Relaxed surfaces of YRh2Si (Fm-3m)

Miller indices refer to the conventional cell with roughly a = 6.4 Å. A slab's termination, or an adsorbate's site, needn't be the most stable one. Unless it was free, the lattice is the bulk crystal's, which may come from another functional.

A (110) slab (10 Rh, 5 Si and 5 Y atoms), relaxed in r2SCAN:
20
Lattice="4.4943 0 0 0 6.3559 0 0 0 24.2887" pbc="T T F"
Y 0 0 7.28
Rh 2.247 1.743 7.835
Si 0 3.178 7.806
Rh 2.247 4.613 7.835
Si 2.247 0 9.584
Rh 0 1.471 9.786
Rh 0 4.885 9.786
Y 2.247 3.178 10.027
Y 0 0 12.144
Rh 2.247 1.528 12.144
Si 0 3.178 12.144
Rh 2.247 4.828 12.144
Y 2.247 3.178 14.262
Rh 0 1.471 14.503
Rh 0 4.885 14.503
Si 2.247 0 14.705
Rh 2.247 1.743 16.454
Si 0 3.178 16.483
Rh 2.247 4.613 16.454
Y 0 0 17.009

A (331) slab (32 Rh, 16 Si and 16 Y atoms), relaxed in r2SCAN with the first 22 atoms held:
64
Lattice="8.9887 0 0 2.2472 9.7952 0 0 0 26.9652" pbc="T T F"
Rh 2.247 5.671 11.66
Rh 6.741 5.671 11.66
Si 4.494 4.124 12.024
Si 8.989 4.124 12.024
Rh 2.247 2.578 12.389
Rh 6.741 2.578 12.389
Y 4.494 1.031 12.754
Y 8.989 1.031 12.754
Rh 4.494 9.28 13.118
Rh 8.989 9.28 13.118
Si 2.247 7.733 13.483
Si 6.741 7.733 13.483
Rh 4.494 6.186 13.847
Rh 8.989 6.186 13.847
Y 2.247 4.64 14.212
Y 6.741 4.64 14.212
Rh 4.494 3.093 14.576
Rh 8.989 3.093 14.576
Si 2.247 1.547 14.941
Si 6.741 1.547 14.941
Rh 0 0 15.305
Rh 4.494 0 15.305
Y 6.759 8.954 7.41
Si 4.511 2.109 7.883
Y 2.26 9.694 8.117
Rh 2.654 0.936 8.545
Rh 6.365 0.936 8.547
Rh 4.453 7.894 8.839
Rh 9.069 7.894 8.832
Si 2.275 6.691 9.309
Si 6.724 6.655 9.282
Y 2.158 3.588 9.428
Y 6.841 3.593 9.44
Rh 4.458 5.211 9.727
Rh 9.025 5.284 9.769
Rh 6.745 9.247 10.187
Rh 8.99 1.854 10.29
Rh 4.507 2.259 10.354
Si 2.215 0.543 10.745
Si 6.758 0.582 10.759
Rh 2.257 8.744 10.897
Y 4.62 7.321 11.323
Y 8.851 7.363 11.326
Y 4.369 8.145 15.642
Y 9.126 8.103 15.639
Rh 6.732 6.723 16.069
Si 4.526 5.128 16.221
Si 8.972 5.089 16.206
Rh 2.234 3.412 16.612
Rh 6.74 3.816 16.675
Rh 2.244 6.219 16.778
Rh 6.705 0.387 17.196
Rh 2.284 0.459 17.238
Y 4.584 2.083 17.537
Y 8.889 2.078 17.525
Si 2.265 8.811 17.683
Si 6.713 8.775 17.656
Rh 4.535 7.572 18.127
Rh 8.908 7.572 18.134
Rh 4.088 4.735 18.421
Rh 9.365 4.735 18.418
Y 6.729 5.772 18.848
Si 2.231 3.562 19.082
Y 2.229 6.512 19.555

A (311) slab (24 Rh, 12 Si and 12 Y atoms), relaxed in r2SCAN with the first 18 atoms held:
48
Lattice="7.7844 0 0 2.5948 8.606 0 0 0 26.7983" pbc="T T F"
Y 1.297 1.956 11.483
Y 2.595 6.259 11.483
Rh 6.487 2.738 11.962
Rh 7.784 7.041 11.962
Si 3.892 3.521 12.441
Si 5.19 7.824 12.441
Rh 0 0 12.92
Rh 1.297 4.303 12.92
Y 5.19 0.782 13.399
Y 6.487 5.085 13.399
Rh 2.595 1.565 13.878
Rh 3.892 5.868 13.878
Si 7.784 2.347 14.357
Si 9.082 6.65 14.357
Rh 5.19 3.129 14.836
Rh 6.487 7.432 14.836
Y 2.595 3.912 15.316
Y 3.892 8.215 15.316
Y 3.527 7.642 7.416
Rh 6.755 5.21 8.566
Rh 2.004 5.611 8.742
Si 2.637 1.335 8.908
Rh 8.744 3.207 8.899
Y 7.65 7.682 8.869
Y 5.775 2.71 9.026
Si 4.393 5.511 8.997
Rh 7.911 0.572 9.145
Rh 5.066 7.719 10.011
Rh 3.296 3.628 10.088
Si 7.828 4.678 10.594
Si 6.446 0.446 10.904
Rh 4.121 1.134 10.995
Rh 5.428 5.186 11.051
Rh 6.249 0.681 15.747
Rh 7.555 4.733 15.804
Si 5.23 5.422 15.895
Si 3.849 1.19 16.205
Rh 8.381 2.24 16.711
Rh 9.206 6.755 16.788
Rh 3.766 5.295 17.654
Si 7.283 0.357 17.802
Y 5.902 3.158 17.772
Rh 2.932 2.661 17.899
Si 9.04 4.532 17.89
Y 6.621 6.792 17.929
Rh 1.888 0.257 18.056
Rh 4.922 0.658 18.233
Y 2.96 6.832 19.383
